Relaxed structures: R-3c NdAlO3(11-20) on Pbcn Rh2O3(001)

1 cell of NdAlO3(11-20) on 1 of Rh2O3(001), with [1-10-1] along [010]; the film is strained by −1.7% and −3.5% in the plane and +1.2% along its normal. The learned potential PET-MAD placed the film on the substrate, for up to three pairs of terminations. DFT then relaxed up to 6 Å on each side of the interface, with the rest of the substrate held and the rest of the film rigid, and the same atoms of each slab alone.

The interface (14 Al, 14 Nd, 96 O and 36 Rh atoms), relaxed in r2SCAN+rVV10:
160
Lattice="5.1769 0 0 0 7.2436 0 0 0 56" pbc="T T F"
O 0.295 3.903 6.501
O 3.09 2.558 7.121
O 0.529 1.119 7.16
Rh 3.889 4.372 7.523
Rh 1.342 6.564 7.632
Rh 3.859 0.841 7.803
Rh 1.274 2.889 7.795
O 4.585 6.177 8.237
O 2.031 4.759 8.33
O 2.365 0.088 9.027
O 4.892 3.621 9.042
O 4.627 1.097 9.809
O 2.027 2.533 9.786
Rh 1.292 4.394 10.206
Rh 3.889 6.485 10.194
Rh 1.292 0.787 10.549
Rh 3.866 2.85 10.548
O 3.139 4.718 10.979
O 0.555 6.152 10.979
O 2.852 0 11.725
O 0.254 3.622 11.729
O 0.549 1.097 12.456
O 3.137 2.525 12.456
Rh 3.881 4.395 12.903
Rh 1.293 6.47 12.903
Rh 3.884 0.773 13.23
Rh 1.295 2.849 13.23
O 2.039 4.718 13.677
O 4.628 6.147 13.677
O 2.327 0 14.412
O 4.915 3.622 14.412
O 4.628 1.097 15.146
O 2.039 2.525 15.146
Rh 1.295 4.395 15.593
Rh 3.884 6.47 15.593
Rh 1.293 0.773 15.92
Rh 3.881 2.849 15.92
O 3.137 4.718 16.367
O 0.549 6.147 16.367
O 2.85 0 17.102
O 0.262 3.622 17.102
O 0.549 1.097 17.836
O 3.137 2.525 17.836
Rh 3.881 4.395 18.283
Rh 1.293 6.47 18.283
Rh 3.884 0.773 18.611
Rh 1.295 2.849 18.611
O 2.039 4.718 19.058
O 4.628 6.147 19.058
O 2.327 0 19.792
O 4.915 3.622 19.792
O 4.628 1.097 20.526
O 2.039 2.525 20.526
Rh 1.295 4.395 20.973
Rh 3.884 6.47 20.973
Rh 1.293 0.773 21.301
Rh 3.881 2.849 21.301
O 3.137 4.718 21.748
O 0.549 6.147 21.748
O 2.85 0 22.482
O 0.262 3.622 22.482
O 0.549 1.097 23.216
O 3.137 2.525 23.216
Rh 3.881 4.395 23.663
Rh 1.293 6.47 23.663
Rh 3.884 0.773 23.991
Rh 1.295 2.849 23.991
O 2.039 4.718 24.438
O 4.628 6.147 24.438
O 4.924 3.616 25.154
O 2.316 7.237 25.191
O 4.618 1.083 25.901
O 2.029 2.514 25.899
Rh 1.3 4.379 26.352
Rh 3.873 6.458 26.352
Rh 3.888 2.822 26.646
Rh 1.265 0.757 26.7
O 3.147 4.695 27.1
O 0.564 6.144 27.132
O 0.268 3.563 27.845
O 2.794 7.203 27.839
O 3.143 2.478 28.502
O 0.474 1.065 28.704
Rh 3.871 4.333 28.973
Rh 1.126 6.428 29.127
Rh 3.73 0.708 29.322
Rh 1.349 2.86 29.354
O 2.046 4.702 29.684
O 4.428 6.1 29.749
O 5.035 3.467 30.483
O 2.486 2.762 31.081
O 1.061 6.541 31.146
O 4.271 1.011 31.578
Al 4.14 2.876 31.956
Al 4.447 6.511 32.047
Nd 1.637 4.607 32.128
Nd 1.69 1.083 32.293
O 4.091 4.761 32.3
O 0.39 2.784 33.282
O 2.95 6.715 33.378
O 3.082 2.727 33.602
O 0.267 6.629 33.602
O 1.687 4.699 34.615
Nd 4.229 4.709 34.737
Al 1.648 2.899 34.825
Al 1.68 6.507 34.816
Nd 4.248 1.074 34.882
O 1.616 1.089 34.996
O 0.232 3.021 36.024
O 3.07 6.413 36.048
O 2.818 2.982 36.298
O 0.491 6.401 36.288
O 4.248 1.08 37.356
Nd 1.658 1.079 37.494
Al 4.247 2.891 37.515
Nd 1.658 4.701 37.536
Al 4.247 6.513 37.515
O 4.245 4.702 37.675
O 0.488 2.821 38.734
O 2.829 6.584 38.735
O 3.076 2.819 38.987
O 0.24 6.582 38.986
O 1.66 4.702 40.047
Nd 4.246 1.079 40.228
Al 1.658 2.891 40.206
Nd 4.246 4.701 40.186
Al 1.658 6.512 40.206
O 1.657 1.08 40.366
O 0.241 2.962 41.426
O 3.076 6.442 41.426
O 2.829 2.96 41.677
O 0.488 6.441 41.678
O 4.248 1.08 42.738
Nd 1.658 1.079 42.877
Al 4.247 2.891 42.898
Nd 1.658 4.701 42.919
Al 4.247 6.513 42.898
O 4.245 4.702 43.057
O 0.464 2.811 44.143
O 2.852 6.595 44.145
O 3.051 2.809 44.375
O 0.266 6.594 44.373
O 1.66 4.702 45.503
Nd 4.246 1.078 45.643
Al 1.669 2.889 45.636
Nd 4.246 4.701 45.584
Al 1.647 6.515 45.635
O 1.657 1.08 45.751
O 0.254 2.96 46.797
O 3.06 6.446 46.796
O 2.887 2.955 47.198
O 0.426 6.448 47.194
Al 4.448 2.911 48.305
Al 4.043 6.493 48.304
Nd 1.657 1.077 48.389
O 4.247 1.079 48.402
Nd 1.656 4.701 48.484
O 4.246 4.703 48.591
O 0.708 2.856 49.444
O 2.603 6.546 49.443

The strained slab of R-3c NdAlO3(11-20) alone (14 Al, 14 Nd and 42 O atoms), relaxed in r2SCAN+rVV10:
70
Lattice="5.1769 0 0 0 7.2436 0 0 0 32" pbc="T T F"
O 2.574 2.924 6.86
O 0.725 6.458 6.86
O 4.239 1.069 7.674
Nd 1.649 1.069 7.808
Al 4.031 2.854 7.947
Nd 1.65 4.691 7.913
O 4.238 4.691 7.928
Al 4.445 6.528 7.947
O 0.46 2.794 9.016
O 2.839 6.589 9.015
O 3.102 2.792 9.498
O 0.197 6.589 9.498
O 1.651 4.691 10.435
Al 1.641 2.882 10.602
Nd 4.238 4.691 10.578
Al 1.659 6.5 10.602
Nd 4.238 1.069 10.653
O 1.649 1.069 10.766
O 0.207 2.978 11.796
O 3.093 6.405 11.796
O 2.787 2.976 12.121
O 0.513 6.404 12.12
O 4.24 1.069 13.149
Nd 1.65 1.068 13.288
Al 4.239 2.88 13.309
Nd 1.65 4.69 13.33
Al 4.239 6.502 13.309
O 4.238 4.691 13.468
O 0.48 2.81 14.528
O 2.822 6.573 14.529
O 3.068 2.808 14.78
O 0.233 6.571 14.78
O 1.652 4.691 15.841
Nd 4.239 1.068 16.021
Al 1.65 2.88 16
Nd 4.238 4.69 15.979
Al 1.65 6.502 16
O 1.649 1.069 16.16
O 0.233 2.951 17.22
O 3.068 6.432 17.219
O 2.821 2.949 17.471
O 0.48 6.43 17.471
O 4.24 1.069 18.532
Nd 1.65 1.068 18.671
Al 4.239 2.88 18.691
Nd 1.65 4.69 18.712
Al 4.239 6.502 18.691
O 4.238 4.691 18.851
O 0.456 2.8 19.937
O 2.844 6.584 19.939
O 3.043 2.798 20.168
O 0.258 6.583 20.167
O 1.652 4.691 21.297
Nd 4.238 1.067 21.436
Al 1.661 2.878 21.43
Nd 4.238 4.69 21.377
Al 1.639 6.504 21.429
O 1.65 1.069 21.544
O 0.246 2.949 22.591
O 3.052 6.435 22.59
O 2.879 2.945 22.991
O 0.419 6.437 22.988
Al 4.441 2.9 24.099
Al 4.036 6.482 24.098
Nd 1.649 1.067 24.182
O 4.239 1.068 24.195
Nd 1.649 4.69 24.278
O 4.238 4.692 24.385
O 0.701 2.845 25.238
O 2.595 6.535 25.236
